Relaxed point defects in In4Sb3As (P-43m)

Each is one defect in a periodic cell, named by the atoms that it adds and removes. Nearby atoms may have rearranged, and its site needn't be the most stable one. Unless it was free, the lattice is the bulk crystal's, which may come from another functional.

Cu in place of one In atom (As6CuIn23Sb18, atomic moments summing to 1.1 μB), relaxed in r2SCAN+rVV10:
48
Lattice="6.413 -6.413 6.413 6.413 -6.413 -6.413 6.413 12.8261 0" pbc="T T T"
As 6.507 -6.326 -6.309
Cu 7.861 -4.95 -4.941
In 11.3 4.89 -4.918
Sb 9.479 -6.223 -3.379
Sb 6.603 -3.345 -3.37
Sb 9.629 0.001 -3.217
Sb 6.375 3.196 -3.155
Sb 12.835 3.222 -3.237
Sb 9.635 6.422 -3.235
In 7.962 -7.885 -1.61
In 4.937 -4.851 -1.613
In 11.234 -4.89 -1.6
In 7.942 -1.586 -1.6
In 14.369 -1.542 -1.551
In 11.294 1.558 -1.558
In 7.974 4.876 -1.555
In 11.314 -11.315 -1.498
In 1.513 -1.507 -1.502
In 4.815 1.54 -1.459
Sb 9.64 -9.565 -0.042
As 6.422 -6.396 0
As 12.801 -6.397 -0.003
Sb 3.246 -3.198 -0.043
Sb 9.63 -3.199 -0.017
Sb 16.015 -3.207 -0.002
As 6.427 -0.032 -0.005
As 12.828 0.009 0.004
Sb 9.62 3.195 0.003
As 6.409 6.407 -0.005
Sb 3.056 3.049 0.206
In 14.387 1.593 1.534
In 4.84 4.838 1.516
In 11.278 4.871 1.544
In 7.989 7.967 1.528
In 11.335 -7.985 1.581
In 14.352 -4.858 1.566
In 7.977 -4.848 1.56
In 11.285 -1.553 1.556
In 4.829 -1.498 1.573
In 7.969 1.511 1.566
Sb 9.629 -6.431 3.228
Sb 6.39 -3.197 3.228
Sb 6.411 3.204 3.191
Sb 12.825 3.223 3.217
Sb 9.629 6.422 3.213
Sb 9.613 -0.058 3.257
In 11.272 1.547 4.863
In 7.947 -1.605 4.956

Cu in place of one In atom (As12CuIn47Sb36, charge -2), relaxed in r2SCAN+rVV10:
96
Lattice="6.413 12.8261 6.413 6.413 6.413 -12.8261 -6.413 12.8261 -6.413" pbc="T T T"
As 0.139 19.366 -19.096
Cu 1.506 20.76 -17.723
Sb 3.036 19.414 -16.183
Sb 3.207 12.826 -16.023
Sb 0.013 16.061 -16.015
Sb 3.201 25.614 -16.006
In 1.623 17.764 -14.423
In 4.792 20.709 -14.422
In 4.849 27.197 -14.375
In 4.881 14.355 -14.342
Sb 3.248 9.619 -12.807
As 0.003 12.823 -12.816
As 6.42 12.788 -12.799
Sb -3.202 16.032 -12.816
Sb 3.202 16.035 -12.829
As 0.006 19.245 -12.842
As 6.392 19.238 -12.819
Sb 3.202 22.442 -12.849
As 6.413 25.656 -12.81
In 7.963 14.348 -11.256
In 1.55 14.382 -11.262
In -1.532 17.715 -11.28
In 4.864 17.678 -11.262
In 1.548 20.793 -11.291
In 7.957 20.776 -11.269
In 4.855 24.089 -11.288
In 7.961 27.224 -11.268
In 4.936 11.214 -11.182
Sb 6.589 9.454 -9.751
Sb 3.244 6.424 -9.606
Sb 0.004 9.618 -9.608
Sb -3.204 12.828 -9.583
Sb 3.209 12.806 -9.613
Sb -0.02 16.025 -9.601
Sb 6.417 16.02 -9.596
Sb 3.198 19.235 -9.608
Sb 9.636 19.254 -9.592
Sb -0.003 22.439 -9.608
Sb 6.414 22.443 -9.605
Sb 3.213 25.649 -9.613
In 4.93 8.044 -8.005
In 7.877 11.223 -8.003
In 4.86 20.783 -7.95
In 1.544 24.108 -7.954
In 4.881 27.216 -7.966
In 1.527 11.301 -7.929
In -1.612 14.447 -7.888
In 4.847 14.369 -7.945
In 1.527 17.695 -7.949
In 7.973 17.69 -7.949
In 11.346 20.736 -7.89
In 7.98 24.092 -7.937
As 0.003 6.415 -6.404
Sb -3.201 9.646 -6.393
Sb 3.209 9.618 -6.413
As -0.037 12.831 -6.391
As 6.41 12.816 -6.401
Sb 3.194 16.031 -6.392
Sb 9.647 16.048 -6.383
As -0.023 19.221 -6.386
As 6.423 19.241 -6.395
Sb 3.204 22.441 -6.394
Sb -3.359 15.865 -6.23
In 7.966 14.38 -4.869
In -1.626 17.625 -4.912
In 4.86 17.698 -4.853
In 11.351 17.761 -4.903
In 7.988 20.798 -4.852
In 1.549 7.971 -4.848
In 4.85 11.284 -4.85
In -1.618 11.352 -4.776
In 1.511 14.382 -4.846
In 1.525 20.787 -4.85
In 4.857 24.12 -4.843
Sb 0.009 3.207 -3.162
Sb 3.193 6.393 -3.187
Sb -0.023 9.622 -3.199
Sb 3.19 12.827 -3.187
Sb -0.045 16.027 -3.183
Sb 6.421 16.035 -3.192
Sb 3.198 19.239 -3.187
Sb 0.014 22.458 -3.17
In 1.62 4.803 -1.462
In 4.858 7.949 -1.54
In 1.533 11.266 -1.528
In 4.865 14.374 -1.539
In 1.525 17.679 -1.543
In 7.983 17.716 -1.55
In 4.852 20.806 -1.527
In 1.502 24.169 -1.475
Sb 3.205 9.609 0.022
As 6.418 12.828 0.021
Sb 3.208 16.033 0.016
In 4.865 11.275 1.569
In 7.967 14.387 1.578
In 4.882 17.685 1.571

Cu in place of one In atom (As12CuIn47Sb36, charge -1, atomic moments summing to 0.6 μB), relaxed in r2SCAN+rVV10:
96
Lattice="6.413 12.8261 6.413 6.413 6.413 -12.8261 -6.413 12.8261 -6.413" pbc="T T T"
As 0.12 19.355 -19.115
Cu 1.47 20.724 -17.731
Sb 3.201 12.826 -16.027
Sb 0.002 16.059 -16.029
Sb 3.218 25.642 -16.017
In 1.599 17.774 -14.451
In 4.861 14.373 -14.358
In 4.859 27.206 -14.374
As 0.006 19.25 -12.853
Sb 3.211 22.443 -12.861
Sb 3.233 9.627 -12.817
As -0.004 12.831 -12.819
As 6.402 12.819 -12.806
Sb -3.204 16.032 -12.824
Sb 3.179 16.059 -12.846
As 6.393 19.251 -12.84
As 6.411 25.656 -12.818
In 1.535 14.392 -11.267
In 7.964 14.365 -11.265
In -1.543 17.709 -11.284
In 4.858 17.692 -11.29
In 1.55 20.798 -11.303
In 7.953 20.781 -11.278
In 4.856 24.09 -11.294
In 7.956 27.215 -11.272
In 4.917 11.237 -11.212
Sb 6.599 9.492 -9.789
Sb 3.231 6.422 -9.622
Sb -0.001 9.62 -9.609
Sb -3.217 12.822 -9.585
Sb 3.206 12.819 -9.62
Sb -0.045 16.025 -9.582
Sb 6.41 16.036 -9.616
Sb 3.194 19.238 -9.622
Sb 9.626 19.259 -9.603
Sb -0.003 22.436 -9.618
Sb 6.41 22.444 -9.611
Sb 3.212 25.649 -9.624
In 4.944 8.019 -8.042
In 7.912 11.233 -8.021
In 4.858 14.376 -7.96
In 1.531 17.692 -7.957
In 7.967 17.696 -7.961
In 4.856 20.786 -7.958
In 1.543 24.11 -7.961
In 4.873 27.213 -7.97
In 1.54 11.288 -7.943
In -1.628 14.399 -7.868
In 11.324 20.735 -7.895
In 7.967 24.096 -7.944
As 0.004 6.413 -6.404
Sb -3.202 9.633 -6.4
Sb 3.233 9.604 -6.433
As -0.025 12.814 -6.39
As 6.418 12.812 -6.43
Sb 3.202 16.035 -6.403
Sb 9.632 16.046 -6.397
As -0.024 19.223 -6.397
As 6.419 19.247 -6.406
Sb 3.201 22.447 -6.402
Sb -3.374 15.884 -6.214
In 4.864 11.28 -4.871
In 1.526 14.38 -4.858
In 7.964 14.373 -4.88
In -1.608 17.637 -4.903
In 4.863 17.703 -4.861
In 11.327 17.741 -4.908
In 1.53 20.785 -4.857
In 7.976 20.801 -4.863
In 1.567 7.948 -4.849
In -1.613 11.33 -4.789
In 4.856 24.118 -4.847
Sb -3.366 13.005 -3.374
Sb -0.004 3.203 -3.165
Sb 3.194 6.372 -3.17
Sb -0.01 9.622 -3.211
Sb 3.203 12.825 -3.203
Sb -0.018 16.037 -3.188
Sb 6.424 16.038 -3.206
Sb 3.201 19.24 -3.195
Sb 0.015 22.456 -3.184
In -1.613 14.309 -1.618
In 7.977 17.71 -1.552
In 4.849 7.951 -1.544
In 1.537 11.276 -1.54
In 4.87 14.379 -1.548
In 1.539 17.687 -1.542
In 4.854 20.794 -1.532
In 1.499 24.146 -1.478
In 1.572 4.797 -1.446
Sb 3.208 9.622 0.015
As 6.419 12.833 0.014
Sb 3.212 16.032 0.011
In 4.865 11.283 1.566
In 7.963 14.387 1.573
In 4.877 17.685 1.568
